Relaxed crystal structures

Sc3TaO6 (Ia-3), relaxed in r2SCAN:
{"group": "Ia-3", "cell": {"a": 9.846}, "sites": [["Ta", "8a", 0, 0, 0], ["Sc", "24d", 0.2687, 0, 0.25], ["O", "48e", 0.1047, 0.1384, 0.6237]]}

Sc2O3 (Ia-3), relaxed in PBE0:
{"group": "Ia-3", "cell": {"a": 9.824}, "sites": [["Sc", "8a", 0, 0, 0], ["Sc", "24d", 0.2859, 0, 0.25], ["O", "48e", 0.0956, 0.1412, 0.6313]]}
